Relaxed crystal structures

Li3Ni2SbO6 (C2/m), relaxed in r2SCAN:
{"group": "C2/m", "cell": {"a": 5.171, "b": 8.955, "c": 5.124, "beta": 109.64}, "sites": [["Sb", "2a", 0, 0, 0], ["Ni", "4g", 0, 0.3336, 0], ["Li", "2d", 0, 0.5, 0.5], ["Li", "4h", 0, 0.1768, 0.5], ["O", "4i", 0.7562, 0, 0.2285], ["O", "8j", 0.2371, 0.16, 0.2332]]}

Li3Cr2MoO6 (C2/m), relaxed in r2SCAN:
{"group": "C2/m", "cell": {"a": 5.056, "b": 8.787, "c": 5.161, "beta": 108.89}, "sites": [["Mo", "2a", 0, 0, 0], ["Cr", "4g", 0, 0.3338, 0], ["Li", "2d", 0, 0.5, 0.5], ["Li", "4h", 0, 0.1728, 0.5], ["O", "4i", 0.7267, 0, 0.235], ["O", "8j", 0.2517, 0.1755, 0.2326]]}

Na3Cr2MoO6 (C2/m), relaxed in r2SCAN:
{"group": "C2/m", "cell": {"a": 5.221, "b": 9.045, "c": 5.627, "beta": 108.06}, "sites": [["Mo", "2a", 0, 0, 0], ["Cr", "4g", 0, 0.3333, 0], ["Na", "2d", 0, 0.5, 0.5], ["Na", "4h", 0, 0.1659, 0.5], ["O", "4i", 0.7192, 0, 0.2046], ["O", "8j", 0.2426, 0.1746, 0.2039]]}

Li3Fe2MoO6 (C2/m), relaxed in r2SCAN:
{"group": "C2/m", "cell": {"a": 5.092, "b": 8.833, "c": 5.196, "beta": 108.98}, "sites": [["Mo", "2a", 0, 0, 0], ["Fe", "4g", 0, 0.3338, 0], ["Li", "2d", 0, 0.5, 0.5], ["Li", "4h", 0, 0.1722, 0.5], ["O", "4i", 0.7453, 0, 0.2375], ["O", "8j", 0.2456, 0.1669, 0.2377]]}

Li3Mn2OsO6 (C2/m), relaxed in r2SCAN:
{"group": "C2/m", "cell": {"a": 5.277, "b": 9.041, "c": 5.166, "beta": 110.38}, "sites": [["Os", "2a", 0, 0, 0], ["Mn", "4g", 0, 0.3319, 0], ["Li", "2d", 0, 0.5, 0.5], ["Li", "4h", 0, 0.1628, 0.5], ["O", "4i", 0.762, 0, 0.2282], ["O", "8j", 0.2365, 0.1575, 0.2381]]}

MgNiO2 (C2/m), relaxed in r2SCAN:
{"group": "C2/m", "cell": {"a": 15.352, "b": 2.962, "c": 5.103, "beta": 109.3}, "sites": [["Ni", "2a", 0, 0, 0], ["Ni", "4i", 0.1673, 0, 0.8328], ["Mg", "4i", 0.3345, 0, 0.6707], ["Mg", "2d", 0, 0.5, 0.5], ["O", "4i", 0.0832, 0, 0.4155], ["O", "4i", 0.2497, 0, 0.2513], ["O", "4i", 0.4168, 0, 0.0843]]}

Mg2ZnNi3O6 (C2/m), relaxed in r2SCAN:
{"group": "C2/m", "cell": {"a": 15.387, "b": 2.974, "c": 5.117, "beta": 109.23}, "sites": [["Ni", "2a", 0, 0, 0], ["Ni", "4i", 0.1674, 0, 0.8333], ["Mg", "4i", 0.3339, 0, 0.6696], ["Zn", "2d", 0, 0.5, 0.5], ["O", "4i", 0.0852, 0, 0.4142], ["O", "4i", 0.25, 0, 0.251], ["O", "4i", 0.4162, 0, 0.081]]}

CuMg2Ni3O6 (Cm), relaxed in r2SCAN:
{"group": "Cm", "cell": {"a": 12.742, "b": 2.972, "c": 5.963, "beta": 103.51}, "sites": [["Cu", "2a", 0, 0, 0], ["Ni", "2a", -0.0006, 0, 0.4993], ["Ni", "2a", 0.664, 0, 0.3341], ["Ni", "2a", 0.6647, 0, 0.8309], ["Mg", "2a", 0.3337, 0, 0.665], ["Mg", "2a", 0.3328, 0, 0.168], ["O", "2a", 0.4995, 0, 0.2651], ["O", "2a", 0.4999, 0, 0.7335], ["O", "2a", 0.1626, 0, 0.0799], ["O", "2a", 0.1674, 0, 0.5864], ["O", "2a", 0.8352, 0, 0.9184], ["O", "2a", 0.8298, 0, 0.4138]]}

NaLi2Fe3O6 (C2/m), relaxed in r2SCAN:
{"group": "C2/m", "cell": {"a": 5.35, "b": 8.804, "c": 5.162, "beta": 112.16}, "sites": [["Na", "2a", 0, 0, 0], ["Fe", "4g", 0, 0.3265, 0], ["Fe", "2d", 0, 0.5, 0.5], ["Li", "4h", 0, 0.1634, 0.5], ["O", "4i", 0.7157, 0, 0.2619], ["O", "8j", 0.2781, 0.1759, 0.2409]]}

Li3Co2RuO6 (C2/m), relaxed in r2SCAN:
{"group": "C2/m", "cell": {"a": 5.104, "b": 8.526, "c": 4.982, "beta": 110.02}, "sites": [["Ru", "2a", 0, 0, 0], ["Co", "4g", 0, 0.332, 0], ["Li", "2d", 0, 0.5, 0.5], ["Li", "4h", 0, 0.1682, 0.5], ["O", "4i", 0.7224, 0, 0.2214], ["O", "8j", 0.2562, 0.1718, 0.2232]]}

Mg2ZnNi3O6 (Pmmm), relaxed in r2SCAN:
{"group": "Pmmm", "cell": {"a": 2.967, "b": 8.885, "c": 4.184}, "sites": [["Ni", "1a", 0, 0, 0], ["Ni", "2m", 0, 0.3325, 0], ["Zn", "1h", 0.5, 0.5, 0.5], ["Mg", "2p", 0.5, 0.1657, 0.5], ["O", "1f", 0.5, 0.5, 0], ["O", "2o", 0.5, 0.1662, 0], ["O", "1c", 0, 0, 0.5], ["O", "2n", 0, 0.3294, 0.5]]}

Mg2ZnNi3O6 (P2/m), relaxed in r2SCAN:
{"group": "P2/m", "cell": {"a": 7.252, "b": 2.967, "c": 5.126, "beta": 90.01}, "sites": [["Zn", "1a", 0, 0, 0], ["Mg", "2m", 0.3348, 0, 0.6675], ["Ni", "2n", 0.3334, 0.5, 0.167], ["Ni", "1f", 0, 0.5, 0.5], ["O", "2n", 0.1704, 0.5, 0.8304], ["O", "1h", 0.5, 0.5, 0.5], ["O", "2m", 0.1682, 0, 0.3363], ["O", "1d", 0.5, 0, 0]]}
